Relaxed structures: Fdd2 Ba3P4(010) on Pmn21 Cu2ZnSiS4(010)

2 cells of Ba3P4(010) on 2 of Cu2ZnSiS4(010), with [001] along [001]; the film is strained by −1.4% and −1.7% in the plane and +1.1% along its normal. The learned potential PET-MAD placed the film on the substrate, for up to three pairs of terminations. DFT then relaxed up to 6 Å on each side of the interface, with the rest of the substrate held and the rest of the film rigid, and the same atoms of each slab alone.

The interface (30 Ba, 24 Cu, 40 P, 48 S, 12 Si and 12 Zn atoms), relaxed in r2SCAN+rVV10:
166
Lattice="6.0986 0 0 0 14.566 0 0 0 56" pbc="T T F"
S 0.712 1.728 7.542
S 0.714 5.562 7.54
S 0.712 9.011 7.542
S 0.714 12.845 7.54
Cu 2.787 1.819 8.231
Cu 2.786 5.462 8.234
Cu 2.787 9.102 8.231
Cu 2.786 12.745 8.234
Si 0.075 0.003 8.625
S 4.014 0 8.56
Si 0.075 7.286 8.625
S 4.014 7.283 8.56
Zn 0.134 3.647 8.764
Zn 0.134 10.93 8.764
S 3.852 3.641 8.902
S 3.852 10.924 8.902
S 0.755 0.004 10.675
Zn 3.095 0.002 10.721
S 0.755 7.287 10.675
Zn 3.095 7.285 10.721
S 0.959 3.643 10.945
Si 3.098 3.643 10.903
S 0.959 10.926 10.945
Si 3.098 10.927 10.903
Cu 6.093 1.79 11.859
S 3.828 1.901 11.922
S 3.828 5.387 11.921
Cu 6.092 5.499 11.857
Cu 6.093 9.073 11.859
S 3.828 9.184 11.922
S 3.828 12.67 11.921
Cu 6.092 12.782 11.857
S 0.771 1.729 14.02
S 0.771 5.554 14.02
S 0.771 9.012 14.02
S 0.771 12.837 14.02
Cu 3.031 1.84 14.063
Cu 3.031 5.443 14.063
Cu 3.031 9.123 14.063
Cu 3.031 12.726 14.063
S 4.003 0 15.002
S 4.003 7.283 15.002
Si 0.045 0 15.066
Si 0.045 7.283 15.066
Zn 0.037 3.642 15.185
S 3.802 3.642 15.234
Zn 0.037 10.925 15.185
S 3.802 10.925 15.234
S 0.752 0 17.08
Zn 3.087 0 17.129
S 0.752 7.283 17.08
Zn 3.087 7.283 17.129
Si 3.094 3.642 17.247
Si 3.094 10.925 17.247
S 0.954 3.642 17.311
S 0.954 10.925 17.311
Cu 6.08 1.802 18.25
S 3.82 1.912 18.294
S 3.82 5.37 18.294
Cu 6.08 5.481 18.25
Cu 6.08 9.085 18.25
S 3.82 9.195 18.294
S 3.82 12.653 18.294
Cu 6.08 12.764 18.25
S 0.741 1.735 20.425
Cu 2.986 1.8 20.41
Cu 2.982 5.479 20.416
S 0.728 5.564 20.421
S 0.725 9.033 20.439
Cu 2.972 9.088 20.407
Cu 3.025 12.711 20.448
S 0.763 12.834 20.421
S 3.997 0 21.339
S 3.959 7.289 21.377
S 3.747 3.635 21.494
Si 0 7.291 21.476
Si 0.041 14.557 21.485
Zn 6.078 3.654 21.584
S 3.772 10.868 21.553
Zn 0.007 10.964 21.634
Zn 3.083 0.137 23.453
Si 3.043 3.699 23.496
S 0.686 7.276 23.519
Zn 3.021 7.369 23.486
S 0.744 14.557 23.522
Si 3.133 10.963 23.586
S 0.89 3.795 23.745
S 0.983 11.085 23.785
Cu 5.871 1.914 24.071
Cu 5.929 9.232 24.141
S 3.991 12.719 24.389
S 3.721 5.422 24.512
S 3.733 2.024 24.663
S 3.785 9.25 24.739
Cu 5.977 5.622 24.987
Cu 1.701 12.938 25.206
Ba 2.31 4.05 27.011
Ba 5.202 11.43 26.979
P 5.546 5.424 27.193
P 1.935 12.703 27.387
Ba 3.689 7.675 28.442
P 0.591 8.844 28.516
P 3.468 13.861 28.472
P 3.455 1.56 28.6
P 0.644 6.552 28.653
Ba 0.42 0.381 28.802
P 5.27 9.977 29.848
P 2.143 2.738 29.983
Ba 5.148 4.028 30.091
Ba 2.152 11.235 30.128
Ba 0.571 7.676 31.649
Ba 3.58 0.393 31.679
P 3.674 6.358 31.799
P 0.606 13.619 31.806
P 5.036 5.224 33.145
P 1.987 12.507 33.145
Ba 2.02 4.092 33.205
Ba 5.069 11.375 33.205
P 5.04 2.953 33.25
P 1.991 10.236 33.25
P 3.673 1.837 34.592
P 0.623 9.12 34.592
Ba 0.564 0.533 34.705
Ba 3.613 7.816 34.705
Ba 5.134 4.173 36.296
Ba 2.084 11.456 36.296
P 2.145 5.481 36.404
P 5.195 12.764 36.404
P 3.511 6.601 37.743
P 0.462 13.884 37.743
Ba 3.539 0.452 37.794
Ba 0.489 7.735 37.794
P 0.456 1.589 37.857
P 3.505 8.872 37.857
P 5.19 2.7 39.204
P 2.141 9.983 39.204
Ba 2.088 4.007 39.307
Ba 5.138 11.29 39.307
Ba 0.565 0.364 40.892
Ba 3.614 7.647 40.892
P 0.622 6.341 41.006
P 3.671 13.624 41.006
P 1.987 5.224 42.349
P 5.036 12.507 42.349
Ba 5.069 4.092 42.409
Ba 2.02 11.375 42.409
P 1.991 2.953 42.455
P 5.04 10.236 42.455
P 0.627 1.84 43.8
P 3.676 9.123 43.8
Ba 3.609 0.502 43.944
Ba 0.56 7.785 43.944
Ba 2.151 4.212 45.491
Ba 5.201 11.495 45.491
P 5.231 5.453 45.72
P 2.182 12.736 45.72
Ba 0.523 0.607 46.801
Ba 3.572 7.89 46.801
P 3.509 1.617 47.067
P 0.484 6.618 47.108
P 0.46 8.9 47.067
P 3.534 13.901 47.108
P 2.196 2.779 48.409
P 5.246 10.062 48.409
Ba 5.279 3.961 48.525
Ba 2.23 11.244 48.525

The strained slab of Fdd2 Ba3P4(010) alone (30 Ba and 40 P atoms), relaxed in r2SCAN+rVV10:
70
Lattice="6.0986 0 0 0 14.566 0 0 0 34.56" pbc="T T F"
Ba 2.185 4.222 6.52
Ba 5.234 11.505 6.52
P 5.206 5.405 6.687
P 2.156 12.688 6.687
P 3.525 1.575 7.965
P 0.439 6.572 8.014
P 0.476 8.858 7.966
P 3.488 13.855 8.014
Ba 0.498 0.31 8.243
Ba 3.548 7.593 8.243
P 2.163 2.746 9.337
P 5.213 10.029 9.337
Ba 5.164 3.993 9.576
Ba 2.115 11.276 9.576
Ba 3.563 0.418 11.122
Ba 0.514 7.701 11.122
P 3.628 6.354 11.292
P 0.579 13.637 11.292
P 5.006 5.231 12.622
P 1.957 12.514 12.622
P 5.011 2.96 12.728
Ba 1.99 4.098 12.683
P 1.961 10.243 12.728
Ba 5.039 11.382 12.683
P 3.643 1.844 14.07
P 0.593 9.127 14.07
Ba 0.534 0.54 14.183
Ba 3.583 7.823 14.183
Ba 5.104 4.18 15.773
Ba 2.054 11.463 15.773
P 2.115 5.488 15.882
P 5.165 12.771 15.882
P 3.481 6.608 17.221
P 0.432 13.891 17.221
Ba 3.509 0.459 17.271
P 0.426 1.596 17.335
Ba 0.459 7.742 17.271
P 3.475 8.879 17.335
P 5.16 2.707 18.681
P 2.111 9.99 18.681
Ba 2.058 4.014 18.785
Ba 5.108 11.297 18.785
Ba 0.535 0.371 20.37
Ba 3.584 7.654 20.37
P 0.592 6.348 20.484
P 3.641 13.631 20.484
P 1.957 5.231 21.827
P 5.006 12.514 21.827
P 1.961 2.96 21.932
Ba 5.039 4.098 21.887
P 5.011 10.243 21.932
Ba 1.99 11.382 21.887
P 0.597 1.847 23.278
P 3.646 9.13 23.278
Ba 3.579 0.509 23.421
Ba 0.53 7.792 23.421
Ba 2.121 4.219 24.968
Ba 5.171 11.502 24.968
P 5.201 5.46 25.198
P 2.152 12.742 25.198
Ba 0.493 0.614 26.279
Ba 3.542 7.897 26.279
P 3.479 1.624 26.544
P 0.43 8.907 26.544
P 0.454 6.625 26.586
P 3.504 13.908 26.586
P 2.166 2.785 27.887
P 5.216 10.069 27.887
Ba 5.25 3.968 28.003
Ba 2.2 11.251 28.003
